Relaxed structures from a DFT study of interstitial He at the I1 stacking fault on (0001) in AlN (P63mc)

They can include metastable forms and reference structures, such as a clean host or a free molecule. Learned potentials proposed many of the starting structures, and made any amorphous part.

A guest at one site (Al132HeN132), relaxed in r2SCAN:
265
Lattice="9.3213 -5.3817 0 0 10.7633 0 -1.5536 0.8969 27.4203" pbc="T T T"
N 4.661 -2.692 1.883
N 7.768 -2.692 1.883
N 0 -0.001 1.883
N 3.107 -0.001 1.883
N 6.214 -0.001 1.883
N 1.554 2.69 1.883
N 4.661 2.69 1.883
N 7.768 2.69 1.883
N 0 5.381 1.883
N 3.107 5.381 1.883
N 6.214 5.381 1.883
N 1.554 8.072 1.883
Al 7.768 -4.486 2.474
Al 3.107 -1.795 2.474
Al 6.214 -1.795 2.474
Al 1.554 0.896 2.474
Al 4.661 0.896 2.474
Al 7.768 0.896 2.474
Al 0 3.587 2.474
Al 3.107 3.587 2.474
Al 6.214 3.587 2.474
Al 1.554 6.278 2.474
Al 4.661 6.278 2.474
Al 0 8.969 2.474
N 7.768 -4.486 4.372
N 3.107 -1.795 4.372
N 6.214 -1.795 4.372
N 1.554 0.896 4.372
N 4.661 0.896 4.372
N 7.768 0.896 4.372
N 0 3.587 4.372
N 3.107 3.587 4.372
N 6.214 3.587 4.372
N 1.554 6.278 4.372
N 4.661 6.278 4.372
N 0 8.969 4.372
Al 4.661 -2.692 4.963
Al 7.768 -2.692 4.963
Al 0 -0.001 4.964
Al 3.107 -0.001 4.964
Al 6.214 -0.001 4.963
Al 1.554 2.69 4.964
Al 4.661 2.69 4.964
Al 7.768 2.69 4.963
Al 0 5.381 4.964
Al 3.107 5.381 4.963
Al 6.214 5.381 4.963
Al 1.554 8.072 4.963
N 4.661 -2.692 6.86
N 7.768 -2.692 6.861
N 0 -0.001 6.861
N 3.107 -0.001 6.861
N 6.215 -0.001 6.861
N 1.554 2.69 6.861
N 4.661 2.69 6.861
N 7.768 2.69 6.86
N 0 5.381 6.861
N 3.107 5.381 6.861
N 6.214 5.381 6.861
N 1.554 8.072 6.861
Al 3.107 -1.795 7.452
Al 6.214 -1.795 7.452
Al 1.554 0.896 7.453
Al 4.661 0.896 7.453
Al 7.768 0.896 7.452
Al 0 3.587 7.453
Al 3.107 3.587 7.453
Al 6.214 3.587 7.452
Al 1.554 6.278 7.453
Al 4.661 6.278 7.452
Al 7.768 6.278 7.453
Al 0 8.969 7.452
N 3.108 -1.795 9.35
N 6.214 -1.795 9.35
N 7.768 0.896 9.35
N 6.214 3.586 9.35
N 4.66 6.278 9.35
N 0 8.969 9.35
N 1.554 0.896 9.351
N 4.662 0.895 9.35
N 0 3.587 9.351
N 3.107 3.587 9.351
N 1.554 6.279 9.35
N 7.767 6.277 9.35
Al 4.661 -2.692 9.943
Al 7.768 -2.692 9.941
Al 3.108 -0.001 9.941
Al 6.216 -0.002 9.941
Al 1.554 2.69 9.944
Al 4.661 2.689 9.941
Al 7.768 2.69 9.943
Al 0 5.381 9.941
Al 3.107 5.381 9.941
Al 6.213 5.38 9.941
Al 1.554 8.074 9.941
Al 0 10.762 9.941
N 4.661 -2.692 11.842
N 7.767 -2.694 11.839
N 3.11 -0.001 11.839
N 6.219 -0.004 11.839
N 1.554 2.69 11.841
N 4.662 2.688 11.839
N 7.768 2.69 11.842
N 0.001 5.383 11.839
N 3.106 5.383 11.839
N 6.21 5.378 11.839
N 1.554 8.077 11.839
N -0.002 10.763 11.839
Al 3.108 -1.793 12.434
Al 6.215 -1.797 12.434
Al 1.554 0.894 12.432
Al 4.666 0.893 12.426
Al 7.77 0.896 12.434
Al -0.002 3.588 12.432
Al 3.109 3.588 12.432
Al 6.213 3.585 12.434
Al 1.554 6.284 12.426
Al 4.659 6.278 12.434
Al 7.763 6.275 12.426
Al -0.001 8.97 12.434
N 3.11 -1.793 14.346
N 6.215 -1.798 14.346
N 1.554 0.885 14.337
N 4.678 0.886 14.337
N 7.771 0.897 14.346
N -0.01 3.593 14.337
N 3.117 3.593 14.337
N 6.214 3.583 14.346
N 1.554 6.297 14.337
N 4.657 6.279 14.346
N 7.751 6.268 14.337
N -0.003 8.971 14.346
Al 7.767 -0.897 14.949
Al -0.033 1.774 14.935
Al 3.14 1.774 14.935
Al 1.554 4.521 14.935
Al 4.662 4.484 14.949
Al 1.554 9.865 14.949
Al 4.665 -0.903 14.952
Al 6.221 1.792 14.952
Al 7.763 4.479 14.952
Al -0.002 7.181 14.952
Al 3.11 7.181 14.952
Al 6.208 7.173 14.952
He 1.554 2.69 15.717
N 4.663 -0.9 16.851
N 7.764 -0.896 16.85
N -0.02 1.781 16.859
N 3.127 1.781 16.859
N 6.218 1.792 16.851
N 1.554 4.507 16.859
N 4.664 4.486 16.85
N 7.765 4.482 16.851
N 0 7.178 16.851
N 3.108 7.178 16.851
N 6.211 7.173 16.851
N 1.554 9.861 16.85
Al 3.109 -1.794 17.444
Al 6.214 -1.797 17.444
Al 7.77 0.897 17.444
Al 6.214 3.585 17.444
Al 4.659 6.279 17.444
Al -0.002 8.97 17.444
Al 1.554 0.885 17.453
Al 4.669 0.891 17.451
Al -0.01 3.592 17.453
Al 3.117 3.593 17.453
Al 1.554 6.287 17.451
Al 7.759 6.273 17.451
N 3.108 -1.794 19.343
N 6.215 -1.796 19.343
N 1.554 0.895 19.347
N 4.665 0.894 19.349
N 7.769 0.896 19.343
N -0.001 3.587 19.347
N 3.108 3.587 19.347
N 6.214 3.586 19.343
N 1.554 6.282 19.349
N 4.66 6.278 19.343
N 7.764 6.275 19.349
N -0.001 8.97 19.343
Al 4.662 -0.899 19.938
Al 7.766 -0.897 19.938
Al -0.002 1.792 19.936
Al 3.11 1.792 19.936
Al 6.216 1.793 19.938
Al 1.554 4.486 19.936
Al 4.662 4.485 19.938
Al 7.767 4.482 19.938
Al 0 7.176 19.938
Al 3.108 7.176 19.938
Al 6.213 7.174 19.938
Al 1.554 9.864 19.938
N 6.214 -3.588 21.836
N 4.661 -0.899 21.836
N 7.767 -0.898 21.835
N 0 1.793 21.834
N 3.108 1.793 21.834
N 6.215 1.793 21.836
N 1.554 4.484 21.834
N 4.661 4.484 21.835
N 7.768 4.483 21.836
N 0 7.175 21.836
N 3.108 7.175 21.836
N 1.554 9.865 21.835
Al 3.108 -1.795 22.428
Al 6.214 -1.795 22.428
Al 1.554 0.896 22.426
Al 4.661 0.896 22.426
Al 7.768 0.896 22.428
Al 0 3.587 22.426
Al 3.107 3.587 22.426
Al 6.215 3.587 22.428
Al 1.554 6.278 22.426
Al 4.661 6.278 22.428
Al 7.768 6.278 22.426
Al 0 8.969 22.428
N 7.768 -4.486 24.324
N 3.107 -1.795 24.325
N 6.215 -1.795 24.325
N 1.554 0.896 24.324
N 4.661 0.896 24.324
N 7.768 0.896 24.325
N 0 3.587 24.324
N 3.107 3.587 24.324
N 6.214 3.587 24.325
N 1.554 6.278 24.324
N 4.661 6.278 24.325
N 0 8.969 24.325
Al 6.215 -3.589 24.917
Al 1.554 -0.898 24.917
Al 4.661 -0.898 24.917
Al 7.768 -0.898 24.917
Al 0 1.793 24.916
Al 3.107 1.793 24.916
Al 6.214 1.793 24.917
Al 1.554 4.484 24.916
Al 4.661 4.484 24.917
Al 7.768 4.484 24.917
Al 0 7.175 24.917
Al 3.107 7.175 24.917
N 6.214 -3.589 26.814
N 1.554 -0.898 26.814
N 4.661 -0.898 26.814
N 7.768 -0.898 26.814
N 0 1.793 26.814
N 3.107 1.793 26.814
N 6.214 1.793 26.814
N 1.554 4.484 26.814
N 4.661 4.484 26.814
N 7.768 4.484 26.814
N 0 7.175 26.814
N 3.107 7.175 26.814
Al 3.107 -1.795 27.406
Al 6.214 -1.795 27.406
Al -1.553 0.896 27.406
Al 1.554 0.896 27.406
Al 4.661 0.896 27.406
Al 0 3.587 27.406
Al 3.107 3.587 27.406
Al 6.214 3.587 27.406
Al -1.553 6.278 27.406
Al 1.554 6.278 27.406
Al 4.661 6.278 27.406
Al 0 8.969 27.406

A guest at one site (Al132HeN132), relaxed in r2SCAN:
265
Lattice="9.3213 -5.3817 0 0 10.7633 0 -1.5536 0.8969 27.4203" pbc="T T T"
N 4.661 -2.69 1.881
N 7.768 -2.69 1.881
N 0.001 0.001 1.881
N 3.107 0.001 1.881
N 6.214 0.001 1.881
N 1.554 2.691 1.881
N 4.661 2.691 1.881
N 7.768 2.691 1.881
N 0 5.382 1.881
N 3.107 5.382 1.881
N 6.214 5.382 1.881
N 1.554 8.073 1.881
Al 7.768 -4.484 2.472
Al 3.107 -1.793 2.472
Al 6.214 -1.793 2.472
Al 1.554 0.897 2.473
Al 4.661 0.897 2.473
Al 7.768 0.897 2.472
Al 0.001 3.588 2.472
Al 3.107 3.588 2.473
Al 6.214 3.588 2.472
Al 1.554 6.279 2.472
Al 4.661 6.279 2.472
Al 0 8.97 2.472
N 7.768 -4.485 4.369
N 3.107 -1.793 4.37
N 6.214 -1.793 4.369
N 1.554 0.897 4.371
N 4.661 0.897 4.371
N 7.768 0.897 4.369
N 0.001 3.588 4.37
N 3.107 3.588 4.371
N 6.214 3.588 4.37
N 1.554 6.279 4.369
N 4.661 6.279 4.369
N 0 8.97 4.369
Al 4.661 -2.69 4.96
Al 7.768 -2.691 4.96
Al 0 0 4.962
Al 3.107 0.001 4.963
Al 6.214 0 4.962
Al 1.554 2.691 4.963
Al 4.661 2.691 4.963
Al 7.768 2.691 4.96
Al 0 5.382 4.96
Al 3.107 5.382 4.962
Al 6.214 5.382 4.96
Al 1.554 8.073 4.96
N 4.661 -2.69 6.857
N 7.768 -2.691 6.857
N 0 0 6.86
N 3.107 0.001 6.861
N 6.215 0 6.86
N 1.554 2.691 6.861
N 4.661 2.691 6.861
N 7.768 2.691 6.857
N 0 5.382 6.857
N 3.107 5.382 6.86
N 6.214 5.382 6.857
N 1.553 8.073 6.857
Al 7.767 -4.484 7.449
Al 3.107 -1.795 7.45
Al 6.215 -1.795 7.449
Al 7.769 0.898 7.449
Al -0.001 3.589 7.449
Al 6.216 3.589 7.449
Al 1.553 6.28 7.449
Al 4.662 6.28 7.449
Al 0 8.969 7.449
Al 1.553 0.897 7.453
Al 4.661 0.897 7.453
Al 3.107 3.589 7.453
N 7.766 -4.484 9.347
N 6.215 -1.796 9.347
N 7.77 0.898 9.347
N -0.003 3.59 9.345
N 6.218 3.59 9.345
N 1.552 6.281 9.347
N 4.662 6.281 9.347
N -0.001 8.968 9.347
N 3.107 8.966 9.345
N 1.551 0.896 9.352
N 4.663 0.896 9.352
N 3.107 3.591 9.352
Al 4.661 -2.69 9.941
Al 7.769 -2.691 9.941
Al 3.107 -0.005 9.941
Al 6.22 -0.003 9.934
Al 1.549 2.694 9.941
Al 4.665 2.694 9.941
Al 7.767 2.69 9.941
Al 0.001 5.382 9.941
Al 3.107 5.389 9.934
Al 6.213 5.382 9.941
Al 1.553 8.074 9.941
Al -0.006 10.76 9.934
N 4.664 -2.687 11.841
N 7.769 -2.694 11.841
N 3.107 -0.013 11.832
N 6.236 -0.012 11.834
N 1.542 2.698 11.832
N 4.672 2.698 11.832
N 7.767 2.687 11.841
N 0.004 5.383 11.841
N 3.107 5.407 11.834
N 6.21 5.383 11.841
N 1.551 8.076 11.841
N -0.021 10.751 11.834
Al 3.107 -1.794 12.435
Al 6.22 -1.801 12.437
Al 1.514 0.874 12.416
Al 4.701 0.874 12.416
Al 7.777 0.896 12.437
Al 0 3.589 12.435
Al 3.107 3.634 12.416
Al 6.215 3.589 12.435
Al 1.55 6.287 12.437
Al 4.665 6.287 12.437
Al 7.759 6.278 12.437
Al -0.005 8.962 12.437
He 3.107 1.794 13.094
N 3.107 -1.794 14.349
N 6.217 -1.796 14.347
N 7.771 0.897 14.348
N 0 3.588 14.349
N 6.215 3.588 14.349
N 1.553 6.282 14.347
N 4.662 6.282 14.347
N 7.765 6.278 14.347
N -0.002 8.968 14.348
N 1.541 0.89 14.36
N 4.674 0.89 14.36
N 3.107 3.603 14.36
Al 6.215 -3.587 14.954
Al 4.664 -0.898 14.956
Al 7.769 -0.897 14.953
Al -0.002 1.792 14.956
Al 3.107 1.794 15.005
Al 6.217 1.792 14.956
Al 1.554 4.489 14.956
Al 4.66 4.489 14.956
Al 7.767 4.485 14.953
Al 0 7.176 14.954
Al 3.107 7.177 14.953
Al 1.551 9.865 14.956
N 6.215 -3.587 16.852
N 4.661 -0.898 16.856
N 7.767 -0.896 16.852
N -0.001 1.795 16.856
N 3.107 1.794 16.879
N 6.216 1.795 16.856
N 1.552 4.486 16.856
N 4.662 4.486 16.856
N 7.769 4.486 16.852
N 0 7.176 16.852
N 3.107 7.175 16.852
N 1.554 9.865 16.856
Al 7.767 -4.484 17.445
Al 3.107 -1.795 17.446
Al 6.215 -1.794 17.445
Al 7.769 0.897 17.445
Al -0.001 3.589 17.446
Al 6.216 3.589 17.446
Al 1.553 6.28 17.445
Al 4.661 6.28 17.445
Al 0 8.969 17.445
Al 1.548 0.894 17.452
Al 4.667 0.894 17.452
Al 3.107 3.595 17.452
N 7.767 -4.485 19.344
N 3.107 -1.794 19.345
N 6.215 -1.794 19.344
N 1.552 0.896 19.348
N 4.663 0.896 19.348
N 7.769 0.897 19.344
N 0 3.588 19.344
N 3.107 3.59 19.348
N 6.215 3.588 19.344
N 1.554 6.28 19.344
N 4.661 6.28 19.344
N 0 8.97 19.344
Al 6.214 -3.587 19.936
Al 1.553 -0.898 19.937
Al 4.661 -0.898 19.937
Al 7.768 -0.896 19.936
Al -0.001 1.795 19.937
Al 3.107 1.794 19.936
Al 6.216 1.795 19.937
Al 1.553 4.486 19.937
Al 4.662 4.486 19.937
Al 7.768 4.485 19.936
Al 0 7.176 19.936
Al 3.107 7.176 19.936
N 6.214 -3.587 21.834
N 1.554 -0.897 21.834
N 4.661 -0.897 21.834
N 7.768 -0.896 21.834
N 0 1.795 21.834
N 3.107 1.794 21.834
N 6.215 1.795 21.834
N 1.553 4.486 21.834
N 4.661 4.486 21.834
N 7.768 4.485 21.834
N 0 7.176 21.834
N 3.107 7.176 21.834
Al 7.768 -4.484 22.426
Al 3.107 -1.794 22.426
Al 6.215 -1.794 22.426
Al 1.554 0.897 22.425
Al 4.661 0.897 22.425
Al 7.768 0.897 22.426
Al 0 3.588 22.426
Al 3.107 3.588 22.425
Al 6.215 3.588 22.426
Al 1.554 6.279 22.426
Al 4.661 6.279 22.426
Al 0 8.97 22.426
N 7.768 -4.484 24.323
N 3.107 -1.794 24.323
N 6.215 -1.794 24.323
N 1.554 0.897 24.323
N 4.661 0.897 24.323
N 7.768 0.897 24.323
N 0 3.588 24.323
N 3.107 3.588 24.323
N 6.215 3.588 24.323
N 1.554 6.279 24.323
N 4.661 6.279 24.323
N 0 8.97 24.323
Al 6.214 -3.587 24.915
Al 1.554 -0.896 24.914
Al 4.661 -0.896 24.914
Al 7.768 -0.897 24.915
Al 0 1.794 24.914
Al 3.107 1.794 24.914
Al 6.214 1.794 24.914
Al 1.554 4.485 24.914
Al 4.661 4.485 24.914
Al 7.768 4.485 24.915
Al 0 7.176 24.915
Al 3.107 7.176 24.915
N 6.214 -3.587 26.812
N 1.554 -0.896 26.812
N 4.661 -0.896 26.812
N 7.768 -0.897 26.812
N 0 1.794 26.812
N 3.107 1.794 26.812
N 6.214 1.794 26.812
N 1.554 4.485 26.812
N 4.661 4.485 26.812
N 7.768 4.485 26.812
N 0 7.176 26.812
N 3.107 7.176 26.812
Al 3.107 -1.793 27.403
Al 6.214 -1.793 27.403
Al -1.553 0.897 27.403
Al 1.554 0.898 27.403
Al 4.661 0.897 27.403
Al 0 3.588 27.404
Al 3.107 3.588 27.403
Al 6.214 3.588 27.403
Al -1.553 6.279 27.404
Al 1.554 6.279 27.403
Al 4.661 6.279 27.403
Al 0 8.97 27.403

A guest at one site (Al132HeN132), relaxed in r2SCAN:
265
Lattice="9.3213 -5.3817 0 0 10.7633 0 -1.5536 0.8969 27.4203" pbc="T T T"
N 4.661 -2.691 1.88
N 7.768 -2.691 1.881
N 0.001 0 1.88
N 3.107 0 1.881
N 6.215 0 1.88
N 1.554 2.691 1.881
N 4.661 2.691 1.881
N 7.768 2.691 1.88
N 0 5.382 1.88
N 3.108 5.381 1.88
N 6.215 5.382 1.88
N 1.554 8.072 1.88
Al 7.768 -4.485 2.471
Al 3.107 -1.794 2.471
Al 6.214 -1.794 2.471
Al 1.554 0.897 2.472
Al 4.661 0.897 2.471
Al 7.768 0.897 2.471
Al 0 3.588 2.472
Al 3.108 3.588 2.472
Al 6.215 3.588 2.471
Al 1.554 6.279 2.471
Al 4.661 6.279 2.471
Al 0 8.969 2.471
N 7.768 -4.485 4.368
N 3.108 -1.794 4.369
N 6.214 -1.794 4.369
N 1.554 0.897 4.37
N 4.661 0.897 4.368
N 7.768 0.897 4.369
N 0 3.588 4.37
N 3.108 3.588 4.37
N 6.215 3.588 4.369
N 1.554 6.279 4.368
N 4.661 6.279 4.369
N 0 8.969 4.369
Al 4.661 -2.691 4.96
Al 7.767 -2.691 4.959
Al 0 -0.001 4.959
Al 3.108 -0.001 4.959
Al 6.215 0 4.96
Al 1.554 2.691 4.96
Al 4.662 2.69 4.959
Al 7.768 2.691 4.96
Al 0 5.383 4.959
Al 3.108 5.383 4.959
Al 6.214 5.381 4.96
Al 1.554 8.073 4.96
N 4.661 -2.691 6.858
N 7.766 -2.692 6.856
N 3.109 -0.001 6.856
N 6.215 0 6.858
N 1.554 2.691 6.859
N 4.663 2.69 6.856
N 7.768 2.691 6.858
N 0 5.384 6.856
N 3.108 5.384 6.856
N 6.214 5.381 6.858
N 1.554 8.073 6.858
N -0.001 10.762 6.856
Al 7.768 -4.485 7.449
Al 1.554 0.893 7.444
Al 4.662 0.897 7.449
Al -0.003 3.59 7.444
Al 3.111 3.59 7.444
Al 1.554 6.279 7.449
Al 3.108 -1.795 7.45
Al 6.214 -1.794 7.45
Al 7.768 0.897 7.45
Al 6.215 3.588 7.45
Al 4.662 6.279 7.45
Al 0 8.968 7.45
N 7.768 -4.485 9.348
N 6.213 -1.793 9.348
N 1.554 0.889 9.338
N 4.662 0.897 9.348
N 7.767 0.898 9.348
N -0.006 3.591 9.338
N 3.114 3.591 9.338
N 6.216 3.588 9.348
N 1.554 6.279 9.348
N 4.663 6.28 9.348
N 0 8.968 9.348
N 3.108 8.968 9.348
Al 4.661 -2.691 9.942
Al 7.766 -2.691 9.937
Al 3.109 -0.002 9.937
Al 6.215 0 9.942
Al 1.554 2.691 9.908
Al 4.663 2.691 9.937
Al 7.768 2.691 9.942
Al -0.001 5.383 9.937
Al 3.108 5.383 9.937
Al 6.215 5.382 9.942
Al 1.554 8.072 9.942
Al -0.001 10.762 9.937
N 4.661 -2.691 11.841
N 7.76 -2.692 11.837
N 3.113 -0.007 11.837
N 6.215 0 11.842
N 1.554 2.691 11.779
N 4.67 2.69 11.837
N 7.768 2.691 11.841
N -0.003 5.39 11.837
N 3.111 5.39 11.837
N 6.214 5.381 11.842
N 1.554 8.073 11.842
N -0.005 10.757 11.837
Al 6.21 -1.793 12.438
Al 1.554 0.873 12.417
Al 4.662 0.896 12.435
Al 7.765 0.9 12.438
Al -0.02 3.6 12.417
Al 3.128 3.6 12.417
Al 6.219 3.589 12.438
Al 1.554 6.28 12.435
Al 4.665 6.282 12.438
Al 7.767 6.278 12.435
Al -0.001 8.965 12.438
Al 3.109 8.965 12.438
He 1.554 2.691 13.739
N 6.203 -1.791 14.349
N 4.668 0.893 14.348
N 7.759 0.905 14.349
N 6.226 3.591 14.349
N 1.554 6.286 14.348
N 4.67 6.287 14.349
N 7.762 6.275 14.348
N -0.003 8.958 14.349
N 3.11 8.958 14.349
N 1.554 0.835 14.372
N -0.053 3.618 14.372
N 3.161 3.618 14.372
Al 6.215 -3.581 14.956
Al 4.654 -0.901 14.956
Al 7.74 -0.881 14.965
Al -0.021 1.781 14.971
Al 3.129 1.781 14.971
Al 6.214 1.801 14.956
Al 1.554 4.509 14.971
Al 4.689 4.501 14.965
Al 7.775 4.481 14.956
Al -0.006 7.171 14.956
Al 3.114 7.171 14.956
Al 1.554 9.834 14.965
N 6.216 -3.585 16.855
N 4.658 -0.897 16.855
N 7.759 -0.892 16.864
N -0.002 1.792 16.862
N 3.11 1.792 16.862
N 6.213 1.796 16.855
N 1.554 4.488 16.862
N 4.671 4.49 16.864
N 7.771 4.485 16.855
N -0.001 7.173 16.855
N 3.109 7.173 16.855
N 1.554 9.855 16.864
Al 1.554 0.891 17.444
Al -0.005 3.591 17.444
Al 3.113 3.591 17.444
Al 6.211 -1.793 17.451
Al 4.664 0.895 17.452
Al 7.765 0.899 17.451
Al 6.218 3.589 17.451
Al 1.554 6.282 17.452
Al 4.664 6.281 17.451
Al 7.765 6.277 17.452
Al 0 8.966 17.451
Al 3.108 8.966 17.451
N 3.109 -1.795 19.348
N 6.213 -1.794 19.348
N 1.554 0.896 19.344
N 4.662 0.896 19.348
N 7.768 0.898 19.348
N -0.001 3.588 19.344
N 3.108 3.588 19.344
N 6.216 3.587 19.348
N 1.554 6.28 19.348
N 4.661 6.28 19.348
N 7.767 6.278 19.348
N -0.001 8.968 19.348
Al 6.214 -3.588 19.94
Al 1.554 -0.898 19.937
Al 4.661 -0.897 19.94
Al 7.768 -0.897 19.937
Al 0.001 1.794 19.935
Al 3.107 1.794 19.935
Al 6.215 1.794 19.94
Al 1.554 4.484 19.935
Al 4.661 4.485 19.937
Al 7.768 4.484 19.94
Al 0 7.175 19.94
Al 3.108 7.175 19.94
N 6.215 -3.588 21.837
N 1.554 -0.897 21.835
N 4.661 -0.897 21.837
N 7.768 -0.897 21.835
N 0.001 1.794 21.833
N 3.107 1.794 21.833
N 6.214 1.794 21.837
N 1.554 4.484 21.833
N 4.661 4.485 21.835
N 7.768 4.485 21.837
N 0 7.175 21.837
N 3.107 7.175 21.837
Al 7.769 -4.484 22.427
Al 3.107 -1.794 22.427
Al 6.215 -1.794 22.427
Al 1.554 0.897 22.425
Al 4.66 0.897 22.427
Al 7.768 0.896 22.427
Al 0.001 3.588 22.425
Al 3.107 3.588 22.425
Al 6.214 3.588 22.427
Al 1.554 6.278 22.427
Al 4.661 6.278 22.427
Al 0.001 8.969 22.427
N 7.768 -4.485 24.324
N 3.107 -1.794 24.324
N 6.215 -1.794 24.324
N 1.554 0.897 24.323
N 4.661 0.897 24.324
N 7.768 0.897 24.324
N 0 3.588 24.323
N 3.107 3.588 24.323
N 6.215 3.588 24.324
N 1.554 6.278 24.324
N 4.661 6.278 24.324
N 0.001 8.969 24.324
Al 6.215 -3.588 24.915
Al 1.554 -0.897 24.915
Al 4.661 -0.897 24.915
Al 7.768 -0.897 24.915
Al 0.001 1.794 24.915
Al 3.107 1.794 24.915
Al 6.214 1.794 24.915
Al 1.554 4.484 24.915
Al 4.661 4.484 24.915
Al 7.768 4.485 24.915
Al 0 7.175 24.915
Al 3.107 7.175 24.915
N 6.215 -3.588 26.812
N 1.554 -0.897 26.812
N 4.661 -0.897 26.812
N 7.768 -0.897 26.812
N 0 1.794 26.812
N 3.107 1.794 26.812
N 6.215 1.794 26.812
N 1.554 4.484 26.812
N 4.661 4.484 26.812
N 7.768 4.485 26.812
N 0 7.175 26.812
N 3.107 7.175 26.812
Al 3.107 -1.794 27.403
Al 6.215 -1.794 27.403
Al -1.553 0.897 27.403
Al 1.554 0.897 27.404
Al 4.661 0.897 27.403
Al 0 3.588 27.404
Al 3.107 3.588 27.404
Al 6.215 3.588 27.403
Al -1.553 6.278 27.403
Al 1.554 6.278 27.403
Al 4.661 6.278 27.403
Al 0 8.969 27.403
